Relaxed structures: amorphous Ge55Ba45 oxide

A learned potential made each cell by melting and quenching, and DFT then relaxed it at 0 K.

A cell of the glass, with its volume free (Ba18Ge22O62), relaxed in r2SCAN+rVV10:
102
Lattice="11.9831 0 0 0 11.9831 0 0 0 11.9831" pbc="T T T"
O 7.206 2.83 0.253
Ba 3.248 7.499 0.361
Ge 5.327 10.171 0.393
O 2.042 0.441 0.478
Ba 2.804 3.03 0.524
Ba 11.268 0.825 0.617
O 5.577 6.162 0.785
O 7.009 10.791 0.846
Ge 8.286 4.006 0.938
Ge 11.029 8.893 1.502
O 1.387 5.625 1.586
O 9.187 9 1.611
O 4.439 9.722 1.787
O 9.453 3.109 2.037
Ge 8.241 10.402 2.102
O 11.693 10.376 2.09
O 7.593 5.011 2.241
O 5.029 3.643 2.306
Ge 5.843 5.287 2.266
O 9.1 11.859 2.352
Ba 6.942 1.472 2.604
O 11.4 7.555 2.663
Ba 2.266 10.925 2.687
O 0.279 1.572 2.814
Ge 1.082 6.748 2.856
O 2.256 8.013 2.863
O 4.416 1.12 3.243
O 2.498 3.251 3.361
O 7.398 9.796 3.545
Ge 4.172 2.793 3.622
O 5.43 5.981 3.771
Ge 9.365 3.306 3.866
Ba 4.81 8.383 4.039
Ge 1.269 2.164 4.087
O 10.329 4.772 4.224
Ba 10.939 11.75 4.348
O 7.719 3.369 4.451
O 0.762 6.046 4.485
O 9.978 1.98 4.808
O 1.848 0.769 4.948
O 7.043 0.315 4.982
O 3.07 9.974 5.026
Ge 11.814 4.726 5.188
Ge 7.346 10.601 5.158
O 4.737 2.981 5.285
O 0.606 3.193 5.389
Ba 10.915 7.916 5.444
Ba 4.464 0.099 5.795
O 9.008 10.413 5.849
Ba 6.923 5.563 5.85
O 6.053 9.85 5.981
O 0.387 9.94 6.081
Ge 2.061 9.404 6.319
O 3.012 4.928 6.417
O 4.804 7.304 6.496
O 8.63 7.397 6.484
O 1.909 7.614 6.577
Ba 8.066 2.009 6.722
Ge 4.133 3.64 6.846
O 11.408 5.418 6.767
Ge 3.322 6.597 6.971
Ba 1.262 0.324 7.44
O 3.374 2.198 7.586
O 8.788 4.344 7.585
Ge 9.115 10.694 7.638
O 10.252 0.096 7.664
O 5.585 4.054 7.673
O 2.674 10.1 7.804
Ge 10.227 5.112 8.092
Ge 8.786 7.731 8.172
O 9.853 9.226 8.262
O 5.306 0.375 8.381
O 7.677 11.151 8.412
Ba 5.313 9.384 8.5
O 11.755 1.991 8.683
O 3.476 6.445 8.736
O 10.092 6.722 8.831
O 1.778 4.041 9.049
Ge 4.152 1.457 9.077
O 7.398 7.684 9.185
Ge 10.708 0.66 9.348
O 10.987 4.446 9.524
Ba 0.445 8.965 9.626
O 2.721 0.583 9.717
Ge 0.317 3.306 9.713
Ge 2.415 5.522 9.829
O 11.787 11.488 10.018
O 4.811 2.444 10.322
Ba 5.959 4.702 10.251
O 9.482 1.247 10.374
O 1.231 6.614 10.439
Ba 7.001 0.71 10.564
O 3.519 5.073 11.084
O 2.467 9.856 11.09
O 5.593 8.912 11.225
Ge 2.829 11.536 11.201
O 0.419 3.039 11.41
O 4.653 11.616 11.56
O 8.785 5.157 11.731
Ba 7.764 7.569 11.787
O 11.197 8.304 11.88
Ba 11.341 5.633 11.971

A cell of the glass, with its volume free (Ba18Ge22O62), relaxed in r2SCAN+rVV10:
102
Lattice="11.8796 0 0 0 11.8796 0 0 0 11.8796" pbc="T T T"
Ba 10.872 5.802 0.034
Ge 7.251 3.45 0.129
O 7.166 5.265 0.072
O 9 3.234 0.346
O 5.702 7.724 0.258
Ge 9.071 11.399 0.292
O 8.174 9.967 0.601
O 4.353 5.17 0.747
O 11.497 2.385 0.922
O 5.042 0.069 1.088
Ba 11.771 9.545 1.072
O 1.687 4.12 1.334
O 2.742 9.493 1.408
O 6.425 2.938 1.531
O 9.526 0.554 1.733
Ge 9.893 2.472 1.707
Ba 3.899 2.537 1.762
Ba 2.443 6.635 2.01
O 8.816 6.71 2.072
Ge 0.424 3.476 2.337
O 11.763 7.045 2.344
O 10.61 4.093 2.479
Ba 7.023 8.703 2.631
Ge 5.708 11.845 2.643
O 2.426 0.137 2.844
Ge 3.11 10.358 2.849
O 7.389 11.39 2.813
Ba 7.168 4.857 3.041
Ge 10.176 7.129 3.087
O 8.931 2.309 3.247
O 10.06 8.958 3.238
O 4.829 10.431 3.342
O 0.313 1.991 3.402
Ge 8.671 0.534 3.519
O 5.422 1.375 3.668
O 1.018 4.588 3.912
Ge 1.578 1.028 4.149
O 2.407 9.431 4.198
O 9.976 11.449 4.248
O 5.879 6.664 4.391
O 2.761 2.34 4.584
O 3.908 4.737 4.6
O 9.922 6.54 4.721
Ge 9.6 9.749 4.763
Ge 2.317 4.024 4.924
O 7.839 0.803 5.132
Ge 6.371 1.831 5.124
Ba 9.967 3.936 5.141
O 7.916 9.459 5.053
O 6.904 3.48 5.171
Ge 4.558 6.204 5.403
O 3.019 7.111 5.354
O 1.277 0.141 5.555
Ge 3.269 8.889 5.655
O 4.925 8.986 5.959
Ba 0.278 7.39 6.093
O 10.555 9.463 6.183
O 5.466 1.37 6.524
Ba 7.648 7.372 6.51
O 11.59 2.599 6.629
O 2.007 4.274 6.647
Ba 10.844 0.216 6.728
O 2.121 9.198 6.968
O 8.638 4.997 7.136
O 5.171 5.972 7.092
Ba 6.17 10.773 7.141
Ba 2.918 1.47 7.347
O 11.328 5.266 7.348
Ge 0.484 3.844 7.541
Ba 6.783 3.478 7.875
Ge 9.791 5.549 8.346
Ge 2.187 10.282 8.406
O 3.708 11.101 8.446
O 8.671 1.309 8.529
O 9.34 7.225 8.54
O 0.766 11.27 8.451
Ge 4.831 6.87 8.659
O 0.405 7.505 8.694
O 4.424 2.878 8.844
O 3.085 6.759 8.809
O 5.82 8.265 8.782
O 0.96 3.269 9.088
Ba 10.69 9.468 9.222
O 8.01 10.453 9.225
Ge 7.787 0.263 9.6
O 5.964 0.434 9.582
O 9.945 4.563 9.751
Ge 1.743 7.532 9.751
O 5.332 5.719 9.948
O 2.219 9.267 9.922
Ge 5.09 1.915 10.133
Ba 10.737 2.047 10.245
O 6.57 2.913 10.499
Ba 2.797 4.312 10.516
Ba 8.023 8.059 10.759
Ba 4.526 10.229 11.117
O 3.791 1.795 11.238
O 8.144 0.739 11.271
O 1.678 6.72 11.286
O 10.569 11.279 11.284
O 10.56 8.163 11.361
Ge 5.548 6.039 11.727

A cell of the glass, with its volume free (Ba18Ge22O62), relaxed in r2SCAN+rVV10:
102
Lattice="11.8839 0 0 0 11.8839 0 0 0 11.8839" pbc="T T T"
Ba 5.999 3.497 0.002
O 1.459 0.697 0.125
Ba 8.256 10.336 0.116
Ge 9.958 2.18 0.154
O 6.133 8.343 0.438
O 6.415 0.79 0.451
Ge 4.331 8.018 0.803
O 3.072 3.302 0.897
O 8.808 3.113 1.021
O 7.426 5.576 1.031
O 11.144 5.481 1.259
O 10.785 1.186 1.423
Ge 6.645 7.002 1.523
Ge 0.576 0.649 1.703
O 3.435 9.193 1.685
O 4.889 6.631 1.864
Ba 4.585 11.525 2.005
O 0.063 8.218 2.088
O 1.906 6.172 2.332
Ge 0.185 6.421 2.332
O 0.453 10.861 2.312
O 9.46 9.862 2.529
O 6.944 10.569 2.545
Ba 8.14 1.111 2.815
O 1.698 1.364 2.768
Ge 11.166 9.625 2.769
O 7.516 7.67 2.918
Ba 9.048 5.168 3.096
O 5.389 1.884 3.185
Ba 3.479 4.197 3.353
Ge 7.876 9.387 3.394
O 11.414 6.23 3.989
Ba 2.3 8.292 3.95
O 8.478 3.038 4.403
O 11.44 9.487 4.543
O 1.023 3.825 4.632
O 4.688 8.894 4.716
Ge 4.978 1.57 4.841
O 6.087 4.653 4.765
O 9.919 0.128 4.913
O 4.511 11.711 4.875
O 7.982 9.384 5.081
Ba 1.51 1.449 5.238
Ge 0.5 5.346 5.229
O 3.725 2.554 5.505
Ge 7.142 3.489 5.463
O 8.673 6.125 5.538
Ge 10.751 10.695 5.648
O 6.432 1.812 5.841
O 1.721 6.428 5.797
Ge 4.325 10.172 5.816
Ba 6.338 7.171 5.889
O 2.543 9.944 6.056
Ba 10.175 2.344 6.414
O 11.134 4.931 6.471
O 0.238 11.408 6.567
Ba 7.411 11.251 6.785
Ge 9.74 5.966 6.851
O 8.076 3.646 6.973
O 9.883 10.176 7.095
O 5.136 10.193 7.324
O 10.576 7.475 7.362
Ge 1.79 10.857 7.392
O 2.598 0.46 7.583
O 5.849 4.426 7.854
O 7.741 8.472 7.867
Ge 9.432 8.684 7.969
O 8.872 0.953 8.196
O 4.482 6.93 8.244
Ba 3.938 2.455 8.335
Ba 1.416 7.17 8.271
O 11.773 2.206 8.378
O 8.998 5.549 8.41
Ge 7.562 4.42 8.549
O 1.352 9.871 8.734
Ge 5.108 5.555 9.084
Ba 11.059 11.689 9.319
O 0.343 5.021 9.467
Ba 5.693 8.872 9.501
O 9.962 9.222 9.546
Ge 7.929 1.348 9.605
Ge 0.256 3.312 9.626
O 6.126 1.732 9.672
O 8.171 3.234 9.761
O 6.765 5.622 9.839
O 7.152 11.449 9.889
O 4.087 4.61 10.105
O 1.878 2.84 10.235
O 0.351 7.711 10.748
Ge 5.625 0.302 10.817
O 9.166 0.986 10.976
O 4.042 1.396 10.962
O 11.145 3.09 11.132
Ba 9.537 5.496 11.104
Ge 10.803 8.635 11.091
O 4.702 10.706 11.071
O 3.578 7.639 11.183
Ba 1.971 9.879 11.354
Ba 1.988 5.498 11.559
O 11.158 10.265 11.642
Ge 2.605 2.076 11.66
O 9.422 7.936 11.879

A cell of the glass, with its volume free (Ba18Ge22O62), relaxed in r2SCAN+rVV10:
102
Lattice="11.9697 0 0 0 11.9697 0 0 0 11.9697" pbc="T T T"
O 5.688 4.384 0.049
O 10.378 8.809 0.121
Ge 10.062 10.647 0.322
O 8.457 3.463 0.439
Ba 3.047 4.292 0.552
O 3.232 8.853 0.577
Ge 9.027 5.108 0.712
O 11.667 11.275 0.71
O 4.351 11.469 0.652
Ge 4.404 1.308 0.866
O 6.209 1.675 0.938
Ba 0.864 7.841 0.909
O 0.71 2.999 1.004
O 10.761 5.194 1.017
O 8.904 11.05 1.542
O 8.043 5.984 1.857
Ge 11.887 4.177 2.014
O 5.655 7.81 2.024
O 3.803 2.041 2.308
O 1.241 5.334 2.367
Ge 0.106 11.005 2.492
Ba 9.119 1.568 2.64
O 1.803 11.355 2.564
O 3.893 5.451 2.674
Ba 8.217 8.768 2.689
O 11.544 9.366 2.718
Ba 3.738 9.752 3.114
Ge 5.136 6.672 3.163
O 1.733 7.677 3.298
O 11.295 0.293 3.44
O 11.131 3.461 3.383
Ba 1.548 1.866 3.556
Ge 8.052 5.441 3.583
O 8.085 3.733 3.705
Ge 2.482 6.157 3.662
O 6.427 10.157 3.802
O 7.019 1.117 4.091
O 6.407 5.907 4.107
O 9.3 6.381 4.296
O 4.039 7.174 4.462
Ba 5.509 3.135 4.565
Ge 6.522 11.591 4.749
Ba 11.372 7.799 4.771
O 9.559 9.751 4.801
O 2.233 4.885 4.957
O 4.819 11.775 5.358
O 1.791 0.777 5.809
Ba 9.867 3.978 5.757
O 1.815 7.199 6.021
O 2.95 9.786 6.002
Ba 11.475 11.497 5.965
Ge 8.429 9.784 6.087
O 7.573 11.326 6.196
O 7.504 8.321 6.45
O 6.746 4.568 6.496
Ge 1.574 5.497 6.506
O 3.982 2.675 6.669
Ge 4.106 10.934 6.719
O 10.968 1.97 6.814
O 11.875 5.264 6.788
Ba 5.326 6.909 6.763
Ge 2.752 1.519 7.026
Ge 2.001 8.654 6.985
O 0.402 9.262 7.079
O 5.121 9.726 7.496
O 9.337 9.576 7.625
O 8.686 6.345 7.832
O 3.537 0.115 7.892
Ge 7.534 4.894 8.021
O 2.569 5.366 7.972
Ge 8.397 8.077 8.149
Ge 11.925 1.848 8.272
O 1.718 2.276 8.278
O 8.78 3.723 8.325
O 2.899 8.096 8.424
O 11.805 0.137 8.656
Ba 8.789 1.119 8.902
Ge 5.957 9.914 9.036
O 6.244 5.418 9.073
O 6.853 8.354 9.073
Ba 4.599 3.398 9.16
O 6.869 11.329 9.209
Ba 10.773 5.204 9.341
Ge 2.329 6.608 9.322
Ba 11.745 9.762 9.519
O 9.578 8.057 9.582
O 11.352 2.718 9.666
O 0.753 6.958 9.938
O 6.874 2.242 10.303
O 3.411 5.936 10.476
O 4.93 9.697 10.491
O 2.1 10.738 10.676
O 9.587 11.231 10.744
Ba 1.058 1.114 11.16
Ge 9.025 7.992 11.226
O 8.921 6.175 11.277
O 3.646 1.996 11.414
Ba 5.67 6.987 11.356
Ge 3.493 10.214 11.512
Ge 6.744 3.044 11.819
Ba 6.937 11.318 11.762
O 7.64 8.703 11.915

A cell of the glass, with its volume free (Ba18Ge22O62), relaxed in r2SCAN+rVV10:
102
Lattice="12.0245 0 0 0 12.0245 0 0 0 12.0245" pbc="T T T"
O 0.568 4.4 0.002
O 3.452 7.321 0.194
Ge 6.336 0.818 0.407
Ba 8.667 6.951 0.354
O 7.375 2.105 0.836
Ge 4.644 8.569 0.81
O 7.271 11.385 0.805
O 10.219 11.16 1.025
O 11.082 2.169 1.084
O 9.907 4.727 1.094
Ba 11.783 9.001 1.08
Ge 3.163 1.295 1.281
Ge 11.418 3.877 1.28
O 4.853 0.604 1.352
O 6.161 7.804 1.386
O 1.882 0.181 1.629
O 3.162 2.815 2.072
O 3.977 9.43 2.136
Ba 5.854 3.722 2.179
Ba 2.287 5.627 2.236
O 9.63 8.16 2.554
Ba 9.178 1.128 2.751
O 0.091 4.266 2.812
O 7.497 5.791 2.885
Ge 6.132 6.843 2.923
O 4.671 5.956 3.045
O 0.91 7.843 2.991
Ba 6.142 10.686 3.105
Ba 9.917 5.531 3.731
O 6.776 1.307 3.777
Ba 2.403 10.465 3.813
Ge 9.548 9.232 3.905
O 8.814 10.802 3.896
Ba 1.081 2.221 4.051
O 6.283 8.172 4.103
O 4.126 0.302 4.178
O 2.34 4.449 4.533
O 11.232 9.522 4.473
Ge 0.36 8.079 4.646
O 10.51 2.186 4.731
Ge 5.365 1.346 4.781
O 5.093 3.127 4.919
O 11.545 6.762 5.393
O 8.791 8.452 5.382
Ge 3.588 3.902 5.547
O 1.69 8.674 5.593
Ge 7.03 8.404 5.684
O 6.232 10.023 5.884
O 0.864 11.854 5.887
O 8.972 4.402 6.002
Ge 9.894 2.926 6.204
O 2.856 2.386 6.286
Ba 10.271 11.468 6.281
O 5.674 0.697 6.461
O 3.448 10.715 6.597
O 4.042 4.926 6.836
O 6.813 7.257 6.921
Ge 5.172 11.06 6.874
O 9.136 1.667 7.121
O 11.374 3.58 7.075
Ba 6.52 4.61 7.184
Ba 2.243 6.733 7.214
Ge 1.888 11.377 7.162
Ba 10.044 6.509 7.443
Ge 2.711 2.319 8.013
O 8.992 10.427 8.307
O 2.233 0.662 8.357
O 0.095 7.751 8.443
O 1.28 10.391 8.505
O 5.525 10.823 8.538
Ba 7.482 0.71 8.734
Ge 11.874 3.393 8.748
O 1.63 3.515 8.687
O 4.24 2.42 8.887
O 3.543 8.1 9.191
Ba 6.253 8.269 9.33
O 9.004 7.726 9.446
Ge 0.461 9.096 9.396
O 7.048 3.335 9.512
O 11.339 4.947 9.51
O 5.718 5.815 9.455
Ge 9.436 9.391 9.611
O 11.259 2.11 9.672
O 11.102 9.885 10.178
Ba 3.563 10.925 10.183
O 1.809 6.119 10.258
Ge 6.242 4.568 10.508
Ge 4.38 2.241 10.625
Ge 2.749 7.566 10.612
O 5.633 0.937 10.781
O 1.546 8.952 10.843
O 9.006 0.486 10.862
Ge 0.191 5.712 10.884
Ba 9.125 3.128 11.142
O 8.557 9.654 11.167
O 2.998 1.469 11.43
O 4.861 3.703 11.406
O 5.072 9.448 11.422
Ba 0.004 0.553 11.463
O 11.37 7.005 11.615
O 7.229 4.99 11.854
Ge 8.862 11.203 11.972

A cell of the glass, with its volume free (Ba18Ge22O62), relaxed in r2SCAN+rVV10:
102
Lattice="11.87 0 0 0 11.87 0 0 0 11.87" pbc="T T T"
O 0.995 1.56 0.109
O 8.168 4.11 0.207
O 2.199 4.914 0.304
O 10.648 5.352 0.451
O 7.334 1.361 0.713
O 10.282 2.358 0.76
O 7.619 9.887 0.752
O 0.796 10.802 0.846
O 10.201 8.391 0.946
Ge 9.707 4.071 1.096
O 3.71 6.955 1.288
Ba 6.128 5.69 1.44
Ge 0.02 2.101 1.45
Ge 9.086 9.489 1.629
Ba 5.069 10.663 1.629
O 9.8 11.152 1.614
O 4.338 1.365 1.684
Ge 1.804 4.797 2.033
Ba 1.726 8.576 1.954
O 0.531 3.573 2.171
Ge 11.513 11.079 2.156
O 11.667 0.884 2.714
O 5.917 8.232 2.693
O 9.42 4.087 2.81
O 3.192 4.035 2.852
Ge 5.38 1.868 2.969
O 6.439 3.257 3.046
O 1.246 6.156 2.956
Ba 10.334 6.575 3.016
Ba 8.684 1.441 3.128
O 11.665 9.775 3.23
O 8.692 9.056 3.307
O 6.331 0.406 3.354
O 3.644 9.645 3.723
O 7.694 6.394 3.827
Ge 7.247 8.069 3.756
Ba 3.916 6.909 4.166
O 4.391 2.036 4.519
Ge 3.073 3.199 4.47
O 1.552 2.257 4.612
O 1.762 11.283 4.935
Ge 2.816 9.857 5.256
Ba 7.553 4.263 5.409
O 6.843 8.734 5.382
O 1.973 8.337 5.53
O 8.728 11.781 5.52
O 3.152 4.538 5.553
O 10.513 7.378 5.646
Ba 5.985 11.352 5.603
Ba 10.864 9.964 5.653
Ge 1.47 0.915 5.766
Ba 0.765 5.767 5.903
O 5.057 6.75 6.485
O 11.848 0.545 6.632
O 9.477 2.348 6.568
O 9.982 5.003 6.593
Ge 6.501 7.619 6.738
O 3.804 10.247 6.661
Ge 8.708 0.733 7.046
O 7.868 6.517 6.983
O 2.526 1.535 7.082
O 7.084 1.608 7.137
Ge 9.656 6.917 7.092
O 0.276 3.374 7.287
O 9.227 8.858 7.43
Ge 10.353 3.535 7.533
O 6.543 4.143 8
O 7.47 11.232 8.03
Ba 3.984 4.867 8.115
O 1.599 6.256 8.09
O 0.334 10.06 8.121
Ge 1.448 2.4 8.216
O 6.438 8.679 8.159
O 9.875 0.157 8.338
Ba 2.569 8.33 8.421
Ge 7.972 9.6 8.352
Ge 11.647 11.684 8.388
Ge 6.453 2.502 8.557
O 10.196 6.715 8.748
Ba 4.554 11.267 9.002
O 4.916 1.898 9.06
O 0.701 1.131 9.184
O 10.081 3.65 9.217
O 2.2 3.424 9.347
Ba 8.09 5.415 9.726
O 7.541 2.319 9.983
Ba 0.29 5.112 10.041
O 8.366 9.454 10.087
O 3.917 6.361 10.21
Ba 11.073 8.566 10.325
O 11.434 11.245 10.395
O 2.665 11.51 10.729
Ba 8.968 0.264 10.896
O 5.57 9.826 10.899
Ge 6.995 8.91 11.207
Ge 1.044 11.796 11.193
O 1.548 7.576 11.282
Ba 3.506 2.449 11.407
O 7.164 7.23 11.441
O 5.627 3.784 11.54
Ge 2.971 6.56 11.615
Ge 7.012 2.781 11.681
